Relaxed structures: Fm-3m HfO2(111) on Fm-3m MgO(100)

5 cells of HfO2(111) on 6 of MgO(100), with [1-21] along [011]; the film is strained by −0.3% and −4.1% in the plane and +2.9% along its normal. The learned potential PET-MAD placed the film on the substrate, for up to three pairs of terminations. DFT then relaxed up to 6 Å on each side of the interface, with the rest of the substrate held and the rest of the film rigid, and the same atoms of each slab alone.

The interface (35 Hf, 54 Mg and 124 O atoms), relaxed in r2SCAN+rVV10:
213
Lattice="-5.9181 0 0 -2.9591 -8.8772 0 0 0 51.84" pbc="T T F"
O -7.4 -7.398 6.604
O -4.441 -7.398 6.604
Mg -5.921 -5.918 6.62
Mg -2.962 -5.918 6.62
O -4.441 -4.439 6.604
O -1.482 -4.439 6.604
Mg -5.921 -2.959 6.62
Mg -2.962 -2.959 6.62
O -4.441 -1.48 6.604
O -1.482 -1.48 6.604
Mg -2.962 0 6.62
Mg -0.003 0 6.62
Mg -7.4 -7.398 8.708
Mg -4.441 -7.398 8.708
O -5.921 -5.919 8.726
O -2.962 -5.919 8.726
Mg -4.441 -4.439 8.708
Mg -1.482 -4.439 8.708
O -5.921 -2.96 8.726
O -2.962 -2.96 8.726
Mg -4.441 -1.48 8.708
Mg -1.482 -1.48 8.708
O -2.962 -0.001 8.726
O -0.003 -0.001 8.726
O -7.399 -7.398 10.82
O -4.44 -7.398 10.82
Mg -5.92 -5.918 10.802
Mg -2.961 -5.918 10.802
O -4.44 -4.439 10.82
O -1.481 -4.439 10.82
Mg -5.92 -2.959 10.802
Mg -2.961 -2.959 10.802
O -4.44 -1.48 10.82
O -1.481 -1.48 10.82
Mg -2.961 0 10.802
Mg -0.002 0 10.802
Mg -7.398 -7.398 12.902
Mg -4.439 -7.398 12.902
O -5.918 -5.918 12.902
O -2.959 -5.918 12.902
Mg -4.439 -4.439 12.902
Mg -1.48 -4.439 12.902
O -5.918 -2.959 12.902
O -2.959 -2.959 12.902
Mg -4.439 -1.48 12.902
Mg -1.48 -1.48 12.902
O -2.959 0 12.902
O 0 0 12.902
O -7.398 -7.398 14.995
O -4.439 -7.398 14.995
Mg -5.918 -5.918 14.995
Mg -2.959 -5.918 14.995
O -4.439 -4.439 14.995
O -1.48 -4.439 14.995
Mg -5.918 -2.959 14.995
Mg -2.959 -2.959 14.995
O -4.439 -1.48 14.995
O -1.48 -1.48 14.995
Mg -2.959 0 14.995
Mg 0 0 14.995
Mg -7.398 -7.398 17.087
Mg -4.439 -7.398 17.087
O -5.918 -5.918 17.087
O -2.959 -5.918 17.087
Mg -4.439 -4.439 17.087
Mg -1.48 -4.439 17.087
O -5.918 -2.959 17.087
O -2.959 -2.959 17.087
Mg -4.439 -1.48 17.087
Mg -1.48 -1.48 17.087
O -2.959 0 17.087
O 0 0 17.087
Mg -5.917 -8.874 19.198
O -7.397 -7.396 19.189
O -4.437 -7.39 19.196
Mg -5.916 -5.925 19.189
Mg -2.96 -5.928 19.185
O -4.437 -4.439 19.195
O -1.48 -4.439 19.164
Mg -5.916 -2.954 19.187
Mg -2.96 -2.95 19.185
O -4.438 -1.488 19.196
O -1.479 -1.482 19.188
Mg -5.917 -0.002 19.2
Mg -1.497 -4.441 21.185
O -5.915 -8.871 21.28
Mg -7.407 -7.411 21.321
Mg -4.423 -7.411 21.304
O -5.95 -5.889 21.305
O -2.927 -5.902 21.308
Mg -4.415 -4.44 21.302
O -5.95 -2.989 21.302
O -2.928 -2.977 21.304
Mg -4.428 -1.466 21.301
Mg -1.485 -1.466 21.316
O -5.915 -0.008 21.284
O -4.441 -7.4 23.344
O -4.43 -4.435 23.32
Mg -5.872 -2.932 23.346
O -4.435 -1.481 23.344
Mg -5.912 -8.833 23.428
O -7.383 -7.393 23.41
Mg -5.87 -5.94 23.362
O -1.479 -1.49 23.402
Mg -3.002 -6.002 23.491
Mg -3.003 -2.885 23.484
Mg -5.914 -0.048 23.49
O -1.517 -4.446 23.928
O -2.872 -6.256 25.612
O -2.859 -2.652 25.596
O -5.806 -0.612 25.634
O -5.516 -4.508 25.745
O -5.725 -8.072 25.767
Hf -1.689 -4.45 26.002
Hf -7.66 -7.972 26.574
Hf -1.715 -0.911 26.558
Hf -4.69 -6.214 26.668
Hf -4.629 -2.801 26.686
O -6.705 -2.741 27.097
O -6.78 -6.114 27.22
O -3.534 -4.451 27.342
O -3.799 -0.948 27.347
O -3.754 -7.977 27.428
O -7.557 -7.955 28.735
O -1.669 -0.989 28.709
O -4.717 -6.154 28.753
O -4.716 -2.746 28.767
O -1.645 -4.424 28.998
Hf -3.659 -8.022 29.549
Hf -6.657 -6.17 29.544
Hf -3.66 -0.879 29.523
Hf -3.637 -4.45 29.563
Hf -6.65 -2.72 29.61
O -5.62 -8.035 30.292
O -2.74 -6.274 30.306
O -2.741 -2.624 30.332
O -5.634 -0.873 30.298
O -5.589 -4.452 30.399
O -3.611 -8.001 31.79
O -6.57 -6.226 31.79
O -3.611 -4.45 31.79
O -6.57 -2.675 31.79
O -3.611 -0.9 31.79
Hf -5.598 -8.001 32.558
Hf -2.639 -6.225 32.558
Hf -5.598 -4.45 32.558
Hf -2.639 -2.674 32.558
Hf -5.598 -0.899 32.558
O -7.586 -8.001 33.326
O -4.627 -6.226 33.326
O -1.668 -4.45 33.326
O -4.627 -2.675 33.326
O -1.668 -0.899 33.326
O -5.584 -8.001 34.782
O -2.625 -6.226 34.782
O -5.584 -4.45 34.782
O -2.624 -2.675 34.782
O -5.584 -0.9 34.782
Hf -7.571 -8.001 35.551
Hf -4.612 -6.225 35.551
Hf -1.653 -4.45 35.551
Hf -4.612 -2.674 35.551
Hf -1.652 -0.899 35.551
O -3.64 -8.001 36.318
O -6.599 -6.226 36.318
O -3.64 -4.45 36.318
O -6.599 -2.675 36.318
O -3.64 -0.899 36.318
O -7.556 -8.001 37.775
O -4.597 -6.226 37.775
O -1.638 -4.45 37.775
O -4.597 -2.675 37.775
O -1.638 -0.9 37.775
Hf -3.625 -8.001 38.543
Hf -6.584 -6.225 38.543
Hf -3.625 -4.45 38.543
Hf -6.584 -2.674 38.543
Hf -3.625 -0.899 38.543
O -5.613 -8.001 39.311
O -2.654 -6.226 39.311
O -5.613 -4.45 39.311
O -2.654 -2.675 39.311
O -5.613 -0.899 39.311
O -3.578 -8.002 40.777
O -6.537 -6.227 40.777
O -3.578 -4.451 40.777
O -6.537 -2.676 40.777
O -3.578 -0.9 40.777
Hf -5.56 -8.002 41.545
Hf -2.6 -6.226 41.545
Hf -5.56 -4.451 41.545
Hf -2.6 -2.676 41.545
Hf -5.56 -0.9 41.545
O -7.543 -8.002 42.321
O -4.584 -6.227 42.321
O -1.625 -4.451 42.321
O -4.584 -2.676 42.321
O -1.625 -0.9 42.321
O -5.504 -8.003 43.73
O -2.545 -6.228 43.73
O -5.504 -4.452 43.73
O -2.545 -2.677 43.73
O -5.504 -0.901 43.73
Hf -7.513 -8.006 44.497
Hf -4.554 -6.231 44.497
Hf -1.595 -4.455 44.497
Hf -4.554 -2.68 44.497
Hf -1.595 -0.904 44.497
O -3.537 -8.002 45.341
O -6.496 -6.227 45.341
O -3.537 -4.451 45.341
O -6.496 -2.676 45.341
O -3.537 -0.9 45.341

The strained slab of Fm-3m HfO2(111) alone (35 Hf and 70 O atoms), relaxed in r2SCAN+rVV10:
105
Lattice="-5.9181 0 0 -2.9591 -8.8772 0 0 0 33.6" pbc="T T F"
O -5.767 -8.011 7.006
O -2.807 -6.234 7.007
O -5.767 -4.459 7.006
O -2.806 -2.684 7.007
O -5.766 -0.907 7.006
Hf -7.709 -8.011 7.844
Hf -4.75 -6.235 7.845
Hf -1.791 -4.46 7.844
Hf -4.75 -2.684 7.845
Hf -1.791 -0.908 7.844
O -3.797 -8.01 8.614
O -6.755 -6.235 8.614
O -3.798 -4.459 8.613
O -6.755 -2.684 8.614
O -3.797 -0.909 8.614
O -7.677 -8.01 10.025
O -4.717 -6.234 10.026
O -1.759 -4.459 10.025
O -4.717 -2.684 10.026
O -1.759 -0.908 10.025
Hf -3.742 -8.01 10.801
Hf -6.702 -6.235 10.801
Hf -3.742 -4.459 10.802
Hf -6.702 -2.684 10.802
Hf -3.742 -0.908 10.802
O -5.722 -8.01 11.573
O -2.762 -6.234 11.574
O -5.723 -4.459 11.573
O -2.763 -2.683 11.574
O -5.722 -0.908 11.573
O -3.686 -8.009 13.041
O -6.645 -6.234 13.041
O -3.686 -4.458 13.041
O -6.645 -2.683 13.041
O -3.686 -0.908 13.041
Hf -5.673 -8.009 13.809
Hf -2.714 -6.233 13.809
Hf -5.673 -4.458 13.809
Hf -2.714 -2.682 13.809
Hf -5.673 -0.907 13.809
O -7.661 -8.009 14.577
O -4.702 -6.234 14.577
O -1.743 -4.458 14.577
O -4.702 -2.683 14.577
O -1.743 -0.907 14.577
O -5.659 -8.009 16.033
O -2.699 -6.234 16.033
O -5.659 -4.458 16.033
O -2.699 -2.683 16.033
O -5.658 -0.908 16.033
Hf -7.645 -8.009 16.802
Hf -4.686 -6.233 16.802
Hf -1.727 -4.458 16.802
Hf -4.686 -2.682 16.802
Hf -1.727 -0.907 16.802
O -3.715 -8.009 17.569
O -6.674 -6.234 17.569
O -3.715 -4.458 17.569
O -6.674 -2.683 17.569
O -3.715 -0.907 17.569
O -7.631 -8.009 19.026
O -4.672 -6.234 19.026
O -1.713 -4.458 19.026
O -4.672 -2.683 19.026
O -1.713 -0.908 19.026
Hf -3.7 -8.009 19.794
Hf -6.659 -6.233 19.794
Hf -3.7 -4.458 19.794
Hf -6.659 -2.682 19.794
Hf -3.7 -0.907 19.794
O -5.688 -8.009 20.562
O -2.729 -6.234 20.562
O -5.688 -4.458 20.562
O -2.729 -2.683 20.562
O -5.688 -0.907 20.562
O -3.653 -8.01 22.028
O -6.612 -6.235 22.028
O -3.653 -4.459 22.028
O -6.612 -2.684 22.028
O -3.653 -0.908 22.028
Hf -5.634 -8.01 22.796
Hf -2.675 -6.234 22.796
Hf -5.635 -4.459 22.796
Hf -2.675 -2.684 22.796
Hf -5.635 -0.908 22.796
O -7.618 -8.01 23.572
O -4.659 -6.235 23.572
O -1.7 -4.459 23.572
O -4.659 -2.684 23.572
O -1.7 -0.908 23.572
O -5.579 -8.011 24.981
O -2.62 -6.236 24.981
O -5.579 -4.46 24.981
O -2.62 -2.685 24.981
O -5.579 -0.909 24.981
Hf -7.588 -8.014 25.748
Hf -4.629 -6.239 25.748
Hf -1.67 -4.463 25.748
Hf -4.629 -2.688 25.748
Hf -1.67 -0.912 25.748
O -3.612 -8.01 26.592
O -6.571 -6.235 26.592
O -3.612 -4.459 26.592
O -6.571 -2.684 26.592
O -3.612 -0.908 26.592
